Relaxed surfaces of Bi10Mo3O24 (C2)

Miller indices refer to the conventional cell with roughly a = 23.7 Å, b = 5.6 Å, c = 8.7 Å, beta = 95.6°. A slab's termination, or an adsorbate's site, needn't be the most stable one. Unless it was free, the lattice is the bulk crystal's, which may come from another functional.

A (100) slab (20 Bi, 6 Mo and 48 O atoms), relaxed in r2SCAN with the first 34 atoms held:
74
Lattice="5.6584 8.7294 0 -5.6584 8.7294 0 0 0 26.0117" pbc="T T F"
O -0.611 4.071 9.058
Bi -2.829 11.265 9.062
Bi 2.829 11.265 9.062
O -0.611 12.8 9.058
O -4.149 9.578 9.699
O 1.51 9.578 9.699
O 0.772 6.738 9.835
O -1.382 9.737 9.829
O 4.276 9.737 9.829
O 0.772 15.468 9.835
Mo -0.241 5.331 10.257
Mo -0.241 14.06 10.257
Bi -2.949 8.093 10.77
Bi 2.71 8.093 10.77
O -1.611 5.782 11.306
O -1.611 14.512 11.306
O 0.784 4.444 11.417
O -2.419 11.485 11.417
O 3.239 11.485 11.417
O 0.784 13.173 11.417
Bi -0.463 1.858 11.823
Bi -0.463 10.588 11.823
O -4.164 8.482 12.537
O 1.495 8.482 12.537
O -1.419 8.789 12.51
O 4.239 8.789 12.51
Bi -2.963 12.803 12.928
Bi 2.696 12.803 12.928
Bi -0.133 7.295 13.416
Bi -0.133 16.024 13.416
O 1.41 2.58 13.834
O -1.334 2.887 13.807
O 1.41 11.309 13.834
O -1.334 11.616 13.807
O -1.746 5.771 6.121
O -1.747 14.503 6.12
Bi -0.072 3.616 6.854
Bi -0.072 12.345 6.855
O -3.701 7.704 6.999
O 1.958 7.708 7
O 1.205 2.066 7.407
Mo -2.821 6.25 7.397
Mo 2.837 6.252 7.396
O -1.442 10.782 7.382
O 1.204 10.796 7.407
O 4.216 10.782 7.381
O 1.732 4.85 7.708
O 1.734 13.576 7.71
Bi 0.009 0.401 8.128
Bi 0.009 9.131 8.127
O -1.784 6.583 8.823
O 3.874 6.582 8.823
Bi -3.05 9.605 14.626
Bi 2.608 9.605 14.626
O 1.305 5.461 14.963
O -1.984 7.244 15.039
O 3.668 7.238 15.038
O 1.318 14.192 14.967
O -4.953 8.246 15.086
O 0.713 8.241 15.087
Bi -0.063 3.156 15.547
Bi -0.063 11.883 15.546
Mo -3.035 6.122 15.999
Mo 2.613 6.117 15.995
O -1.249 10.166 16.138
O 4.408 10.169 16.144
O -2.034 4.771 16.46
O -4.201 10.32 16.489
O 1.454 10.32 16.487
O -2.05 13.49 16.451
Bi -5.542 8.82 17.01
Bi 0.114 8.817 17.008
O -3.653 6.979 17.395
O 2 6.968 17.396

A (100) slab (20 Bi, 6 Mo and 48 O atoms), relaxed in r2SCAN with the first 22 atoms held:
74
Lattice="5.6584 8.7294 0 -5.6584 8.7294 0 0 0 26.0117" pbc="T T F"
O -1.746 5.771 6.119
O -1.747 14.503 6.118
Bi -0.072 3.616 6.852
Bi -0.072 12.345 6.853
O -3.701 7.704 6.997
O 1.958 7.708 6.999
O 1.205 2.066 7.405
Mo -2.821 6.25 7.395
Mo 2.837 6.252 7.394
O -1.442 10.782 7.38
O 1.204 10.796 7.405
O 4.216 10.782 7.38
O 1.732 4.85 7.706
O 1.734 13.576 7.708
Bi 0.009 0.401 8.126
Bi 0.009 9.131 8.126
O -1.784 6.583 8.821
O 3.874 6.582 8.821
O -0.611 4.071 9.056
Bi -2.829 11.265 9.06
Bi 2.829 11.265 9.06
O -0.611 12.8 9.056
O 0.789 6.854 9.623
O 0.794 15.581 9.617
O -4.115 9.566 9.682
O 1.542 9.567 9.683
O -1.347 9.646 9.892
O 4.311 9.644 9.892
Mo -0.139 5.455 10.169
Mo -0.137 14.186 10.166
Bi -3.054 8.066 10.826
Bi 2.604 8.068 10.827
O 1.025 4.636 11.218
O 1.026 13.366 11.217
O -1.351 5.907 11.379
O -1.346 14.644 11.378
O -2.447 11.442 11.486
O 3.21 11.438 11.486
Bi -0.51 1.703 11.819
Bi -0.51 10.435 11.819
O -4.681 8.464 12.235
O 0.984 8.469 12.243
O -1.673 8.836 12.642
O 3.985 8.834 12.644
Bi -2.868 12.915 12.892
Bi 2.79 12.912 12.891
Bi -0.241 7.383 13.493
Bi -0.241 16.11 13.494
O -1.41 2.875 13.975
O -1.411 11.607 13.977
O 1.425 2.994 14.055
O 1.423 11.721 14.055
O 1.983 6.543 14.235
O -3.663 6.552 14.225
Bi -3.058 10.063 14.943
Bi 2.599 10.06 14.942
O -5.447 8.766 14.993
O 0.207 8.764 14.997
Bi -0.168 3.452 15.655
Bi -0.167 12.18 15.658
Mo -3.253 6.427 15.962
Mo 2.408 6.427 15.969
O -2.344 4.942 16.118
O -2.336 13.674 16.122
O -2.294 7.885 16.427
O 3.37 7.889 16.418
O -1.505 10.644 16.492
O 4.154 10.644 16.488
O 1.19 1.913 16.554
O 1.191 10.638 16.555
O 0.926 6.378 16.885
O 0.916 15.104 16.866
Bi -0.228 9.025 17.008
Bi 5.433 9.026 17.004

A (100) slab with H2O added as an adsorbate (20 Bi, 2 H, 6 Mo and 49 O atoms), relaxed in r2SCAN with the first 22 atoms held:
77
Lattice="5.6584 8.7294 0 -5.6584 8.7294 0 0 0 26.0117" pbc="T T F"
O -1.746 5.771 6.119
O -1.747 14.503 6.118
Bi -0.072 3.616 6.852
Bi -0.072 12.345 6.853
O -3.701 7.704 6.997
O 1.958 7.708 6.999
O 1.205 2.066 7.405
Mo -2.821 6.25 7.395
Mo 2.837 6.252 7.394
O -1.442 10.782 7.38
O 1.204 10.796 7.405
O 4.216 10.782 7.38
O 1.732 4.85 7.706
O 1.734 13.576 7.708
Bi 0.009 0.401 8.126
Bi 0.009 9.131 8.126
O -1.784 6.583 8.821
O 3.874 6.582 8.821
O -0.611 4.071 9.056
Bi -2.829 11.265 9.06
Bi 2.829 11.265 9.06
O -0.611 12.8 9.056
O 1.595 9.539 9.639
O 0.794 6.841 9.674
O -4.149 9.576 9.71
O 0.773 15.616 9.777
O -1.335 9.668 9.88
O 4.352 9.695 9.889
Mo -0.188 5.459 10.186
Mo -0.138 14.148 10.207
Bi 2.639 8.044 10.799
Bi -3.029 8.112 10.866
O 0.928 4.577 11.219
O 1.019 13.301 11.217
O -1.398 5.937 11.394
O -1.407 14.503 11.389
O -2.5 11.324 11.528
O 3.328 11.459 11.569
Bi -0.429 1.712 11.77
Bi -0.462 10.513 11.846
O 1.129 8.51 12.23
O -4.408 8.466 12.502
O 4.149 8.797 12.572
O -1.496 8.863 12.777
Bi -2.91 12.838 12.912
Bi 2.854 12.88 13.015
Bi -0.247 16.01 13.448
Bi -0.095 7.401 13.482
O -1.132 11.931 13.705
O -1.259 3.12 14.13
O 1.541 11.553 14.075
O 2.957 6.691 14.203
O 1.589 2.88 14.3
Bi -3.225 9.739 14.914
O 0.694 8.596 14.995
O 1.612 14.507 14.993
Bi 2.674 9.914 15.066
O 0.078 17.188 15.155
Bi -0.069 12.143 15.552
O -1.816 7.515 15.691
Bi -0.103 3.395 15.906
Mo 2.631 6.398 15.933
O 0.955 5.894 16.122
O -1.382 10.429 16.059
Mo -2.928 6.222 16.297
O -1.954 13.845 16.427
O 4.277 10.519 16.635
O 1.275 10.579 16.591
O -1.988 4.799 16.711
O 3.013 7.922 16.814
O -4.285 10.201 16.763
Bi -0.126 8.954 16.921
Bi 5.427 8.838 17.187
O -3.808 6.881 17.657
H -2.93 9.75 17.991
H -2.8 8.328 18.534
O -2.34 9.185 18.534

A (100) slab with H2O added as an adsorbate (20 Bi, 2 H, 6 Mo and 49 O atoms), relaxed in r2SCAN with the first 22 atoms held:
77
Lattice="5.6584 8.7294 0 -5.6584 8.7294 0 0 0 26.0117" pbc="T T F"
O -3.653 6.979 6.119
O 2 6.968 6.118
Bi -5.542 8.82 6.504
Bi 0.114 8.817 6.506
O -4.201 10.32 7.024
O 1.454 10.32 7.026
O -2.034 4.771 7.053
O -2.05 13.49 7.063
O -1.249 10.166 7.375
O 4.408 10.169 7.369
Mo -3.035 6.122 7.515
Mo 2.613 6.117 7.519
Bi -0.063 3.156 7.967
Bi -0.063 11.883 7.967
O -4.953 8.246 8.428
O 0.713 8.241 8.427
O -1.984 7.244 8.474
O 3.668 7.238 8.476
O 1.318 14.192 8.546
O 1.305 5.461 8.55
Bi -3.05 9.605 8.888
Bi 2.608 9.605 8.887
O 1.389 2.616 9.635
O 1.392 11.351 9.629
O -1.333 2.967 9.727
O -1.332 11.681 9.726
Bi -0.088 7.223 10.086
Bi -0.088 15.946 10.08
Bi -2.961 12.718 10.675
Bi 2.697 12.722 10.676
O -1.407 8.762 10.869
O 4.262 8.763 10.858
O -4.281 8.448 11.028
O 1.372 8.458 11.023
Bi -0.435 1.716 11.727
Bi -0.432 10.452 11.718
O -2.436 11.283 12.071
O 3.21 11.274 12.062
O -1.429 14.366 12.246
O -1.434 5.614 12.282
O 0.933 4.289 12.636
O 0.895 12.976 12.639
Bi -2.953 8.037 12.731
Bi 2.719 8.026 12.74
Mo -0.198 5.318 13.501
Mo -0.214 14.048 13.48
O -1.303 9.564 13.646
O 4.321 9.56 13.631
O 0.715 15.521 13.746
O 0.722 6.799 13.8
O -4.087 9.447 13.851
O 1.569 9.432 13.889
Bi -2.906 11.181 14.542
Bi 2.77 11.183 14.52
O 3.662 6.78 14.735
O -1.938 6.736 14.788
O -0.777 4.235 14.865
O -0.868 13.008 14.851
Bi -0.068 0.281 15.422
Bi -0.037 9.007 15.381
O 1.673 13.484 15.76
O 1.757 4.739 15.933
O 1.131 10.76 16.042
O 1.15 1.98 16.052
O 4.17 10.645 16.137
Mo -2.848 6.096 16.199
Mo 2.776 6.22 16.204
O -1.494 10.659 16.167
O 1.785 7.536 16.747
Bi -0.124 3.476 16.82
Bi -0.153 12.244 16.756
O -3.749 7.401 16.908
O -1.714 5.461 17.364
O -1.684 14.591 17.422
H -5.038 8.114 18.049
O 5.417 8.561 18.115
H 4.787 7.835 18.222

A (100) slab with H2O added as an adsorbate (20 Bi, 2 H, 6 Mo and 49 O atoms), relaxed in r2SCAN with the first 22 atoms held:
77
Lattice="5.6584 8.7294 0 -5.6584 8.7294 0 0 0 26.0117" pbc="T T F"
O -1.746 5.771 6.119
O -1.747 14.503 6.118
Bi -0.072 3.616 6.852
Bi -0.072 12.345 6.853
O -3.701 7.704 6.997
O 1.958 7.708 6.999
O 1.205 2.066 7.405
Mo -2.821 6.25 7.395
Mo 2.837 6.252 7.394
O -1.442 10.782 7.38
O 1.204 10.796 7.405
O 4.216 10.782 7.38
O 1.732 4.85 7.706
O 1.734 13.576 7.708
Bi 0.009 0.401 8.126
Bi 0.009 9.131 8.126
O -1.784 6.583 8.821
O 3.874 6.582 8.821
O -0.611 4.071 9.056
Bi -2.829 11.265 9.06
Bi 2.829 11.265 9.06
O -0.611 12.8 9.056
O 0.797 6.855 9.645
O -4.067 9.532 9.632
O 1.529 9.573 9.691
O 0.83 15.587 9.673
O -1.318 9.628 9.912
O 4.324 9.669 9.878
Mo -0.131 5.445 10.175
Mo -0.159 14.194 10.168
Bi -3.059 8.068 10.811
Bi 2.585 8.081 10.857
O 1.042 4.6 11.194
O 0.971 13.324 11.206
O -1.347 5.864 11.386
O -1.356 14.654 11.382
O -2.41 11.403 11.498
O 3.139 11.389 11.502
Bi -0.526 1.745 11.826
Bi -0.428 10.433 11.782
O -4.628 8.569 12.208
O 0.999 8.428 12.278
O 4.047 8.834 12.678
O -1.592 8.949 12.811
Bi -2.89 12.909 12.871
Bi 2.73 12.907 12.879
Bi -0.108 16.159 13.518
Bi -0.276 7.357 13.619
O -1.352 3.003 13.873
O 1.43 2.919 14.025
O -3.453 6.693 14.034
O -1.411 11.661 14.018
O 1.39 11.694 14.077
O 1.68 5.954 14.525
Bi -2.863 9.986 14.692
Bi 2.621 9.998 14.928
O -5.225 8.858 14.953
O 0.735 8.528 15.078
Bi -0.158 3.435 15.566
O -1.681 7.711 15.718
Bi -0.095 12.128 15.733
Mo -3.241 6.526 15.814
O -2.471 4.98 16.032
O 3.58 7.741 15.991
Mo 2.452 6.309 16.101
O 0.687 14.997 16.193
O -1.421 10.477 16.404
O 4.346 10.565 16.381
O -2.31 13.606 16.503
O 1.282 10.561 16.584
O -4.284 10.621 16.666
Bi 5.515 8.775 16.937
Bi -0.115 8.857 16.971
O 1.232 6.579 17.317
H -3.644 10.988 17.29
O -3.557 7.831 17.412
H -2.869 8.5 17.476

A (100) slab with H2O added as an adsorbate (20 Bi, 2 H, 6 Mo and 49 O atoms), relaxed in r2SCAN with the first 22 atoms held:
77
Lattice="5.6584 8.7294 0 -5.6584 8.7294 0 0 0 26.0117" pbc="T T F"
O -1.746 5.771 6.119
O -1.747 14.503 6.118
Bi -0.072 3.616 6.852
Bi -0.072 12.345 6.853
O -3.701 7.704 6.997
O 1.958 7.708 6.999
O 1.205 2.066 7.405
Mo -2.821 6.25 7.395
Mo 2.837 6.252 7.394
O -1.442 10.782 7.38
O 1.204 10.796 7.405
O 4.216 10.782 7.38
O 1.732 4.85 7.706
O 1.734 13.576 7.708
Bi 0.009 0.401 8.126
Bi 0.009 9.131 8.126
O -1.784 6.583 8.821
O 3.874 6.582 8.821
O -0.611 4.071 9.056
Bi -2.829 11.265 9.06
Bi 2.829 11.265 9.06
O -0.611 12.8 9.056
O -4.18 9.604 9.724
O 1.503 9.585 9.724
O 0.746 15.572 9.671
O 0.738 6.875 9.765
O -1.399 9.649 9.844
O 4.285 9.622 9.894
Mo -0.18 5.43 10.209
Mo -0.181 14.174 10.201
Bi -2.997 8.084 10.791
Bi 2.628 8.123 10.888
O 0.934 4.625 11.315
O -1.482 5.842 11.342
O 0.961 13.358 11.29
O -1.42 14.638 11.382
O 3.272 11.433 11.474
O -2.41 11.473 11.494
Bi -0.422 1.712 11.777
Bi -0.486 10.46 11.81
O -4.468 8.513 12.39
O -1.557 8.745 12.467
O 1.21 8.606 12.567
O 4.128 8.811 12.618
Bi 2.834 12.877 12.896
Bi -2.79 12.857 13.011
Bi -0.188 7.249 13.361
Bi -0.097 16.038 13.462
O -1.316 2.852 13.928
O -1.291 11.435 13.884
O 1.514 2.917 14.134
O 1.559 11.591 14.053
O -3.701 6.368 14.512
O 1.735 6.583 14.653
Bi 2.769 9.866 14.774
Bi -3.163 9.825 15.008
O -0.863 8.13 15.113
O -5.495 8.611 15.095
O -1.759 13.846 15.352
Bi -0.094 11.928 15.584
Bi -0.108 3.446 15.658
Mo 2.727 6.25 16.098
O 1.047 10.082 16.194
Mo -3.299 6.333 16.258
O 4.107 10.633 16.434
O -1.918 5.292 16.457
O 3.321 7.933 16.469
O -1.596 10.513 16.512
O 1.129 1.865 16.571
O -3.007 7.994 16.896
Bi -0.461 8.803 16.989
Bi 5.347 9.035 17.079
O 0.99 14.383 17.116
O 1.612 5.538 17.211
H -0.539 14.436 17.765
O -1.477 14.615 18.021
H -1.814 13.843 18.482
